Relaxed structures: P-6m2 WC(11-20) on Fm-3m Ni(111)

3 cells of WC(11-20) on 8 of Ni(111), with [1-100] along [10-1]; the film is strained by +0.0% and −2.5% in the plane and +0.8% along its normal. The learned potential PET-MAD placed the film on the substrate, for up to three pairs of terminations. DFT then relaxed up to 6 Å on each side of the interface, with the rest of the substrate held and the rest of the film rigid, and the same atoms of each slab alone.

The interface (24 C, 48 Ni and 24 W atoms), relaxed in r2SCAN+rVV10:
96
Lattice="4.9059 0 0 0 8.4972 0 0 0 35.84" pbc="T T F"
Ni 1.226 0.708 6.852
Ni 3.679 0.708 6.852
Ni 0 2.832 6.852
Ni 2.453 2.832 6.852
Ni 1.226 4.957 6.852
Ni 3.679 4.957 6.852
Ni 0 7.081 6.852
Ni 2.453 7.081 6.852
Ni 0 1.416 8.855
Ni 2.453 1.416 8.855
Ni 1.226 3.541 8.855
Ni 3.679 3.541 8.855
Ni 0 5.665 8.855
Ni 2.453 5.665 8.855
Ni 1.226 7.789 8.855
Ni 3.679 7.789 8.855
Ni 0 0 10.858
Ni 2.453 0 10.858
Ni 1.226 2.124 10.858
Ni 3.679 2.124 10.858
Ni 0 4.249 10.858
Ni 2.453 4.249 10.858
Ni 1.226 6.373 10.858
Ni 3.679 6.373 10.858
Ni 1.224 4.95 12.841
Ni 3.685 4.932 12.838
Ni 0.001 7.079 12.843
Ni 2.46 7.092 12.832
Ni 1.225 0.729 12.858
Ni 3.68 0.702 12.879
Ni 2.457 2.826 12.875
Ni 4.903 2.821 12.879
Ni 4.862 5.636 14.82
Ni 2.486 5.655 14.755
Ni 1.226 7.829 14.777
Ni 2.475 1.42 14.897
Ni 4.88 1.408 14.91
Ni 3.688 3.508 14.918
Ni 1.225 3.554 14.852
Ni 3.701 7.752 14.872
Ni 1.278 6.383 16.549
Ni 1.225 2.124 16.794
Ni 2.482 4.369 16.807
Ni 2.466 8.415 16.805
Ni 4.885 4.303 16.946
Ni 4.882 8.471 16.942
Ni 3.622 2.143 17.447
Ni 3.798 6.387 17.483
C 4.863 7.779 18.845
W 1.526 0.719 18.881
C 4.884 2.13 18.858
W 1.532 3.537 18.879
C 4.868 4.971 18.85
W 1.543 6.375 18.852
W 3.998 0.712 20.244
W 4.001 3.543 20.243
W 3.998 6.377 20.239
C 2.353 2.128 20.306
C 2.355 4.962 20.28
C 2.356 7.791 20.28
C 4.795 2.127 21.728
C 4.795 4.96 21.724
W 1.539 6.376 21.748
C 4.795 7.794 21.724
W 1.536 0.712 21.754
W 1.536 3.544 21.753
W 3.99 0.711 23.19
C 2.348 2.128 23.206
W 3.99 3.545 23.19
C 2.349 4.962 23.202
W 3.99 6.377 23.189
C 2.349 7.792 23.203
W 1.537 0.712 24.662
C 4.796 2.127 24.659
W 1.537 3.545 24.662
C 4.796 4.96 24.659
W 1.537 6.377 24.662
C 4.796 7.792 24.659
W 3.995 0.712 26.116
C 2.346 2.126 26.119
W 3.995 3.544 26.116
C 2.346 4.959 26.119
W 3.995 6.376 26.116
C 2.346 7.791 26.119
W 1.544 0.712 27.622
C 4.806 2.126 27.597
W 1.544 3.545 27.622
C 4.806 4.958 27.597
W 1.544 6.377 27.622
C 4.806 7.79 27.597
C 2.456 2.125 28.911
C 2.456 4.957 28.911
C 2.456 7.79 28.911
W 3.91 0.711 28.956
W 3.91 3.543 28.956
W 3.91 6.375 28.956

The strained slab of P-6m2 WC(11-20) alone (24 C and 24 W atoms), relaxed in r2SCAN+rVV10:
48
Lattice="4.9059 0 0 0 8.4972 0 0 0 24" pbc="T T F"
W 1.49 0.714 6.974
C 0.036 2.13 7.018
W 1.49 3.547 6.974
C 0.035 4.963 7.017
W 1.49 6.379 6.974
C 0.035 7.795 7.017
W 4.019 0.714 8.339
C 2.384 2.13 8.345
W 4.019 3.547 8.339
C 2.384 4.963 8.345
W 4.019 6.379 8.339
C 2.384 7.795 8.345
W 1.563 0.714 9.82
C 4.822 2.13 9.816
W 1.563 3.547 9.82
C 4.822 4.963 9.816
W 1.563 6.379 9.82
C 4.822 7.795 9.816
W 4.009 0.714 11.27
C 2.368 2.131 11.28
W 4.009 3.547 11.27
C 2.368 4.963 11.28
W 4.009 6.379 11.27
C 2.368 7.795 11.28
W 1.557 0.715 12.738
C 4.816 2.13 12.735
W 1.557 3.547 12.738
C 4.816 4.962 12.735
W 1.557 6.38 12.738
C 4.816 7.795 12.735
W 4.015 0.714 14.192
C 2.366 2.129 14.195
W 4.015 3.546 14.192
C 2.366 4.961 14.195
W 4.015 6.379 14.192
C 2.366 7.793 14.195
W 1.564 0.715 15.698
C 4.826 2.128 15.674
W 1.564 3.547 15.698
C 4.826 4.96 15.674
W 1.564 6.38 15.698
C 4.826 7.793 15.674
W 3.93 0.713 17.032
C 2.476 2.127 16.988
W 3.93 3.545 17.032
C 2.476 4.96 16.988
W 3.93 6.378 17.032
C 2.476 7.792 16.988
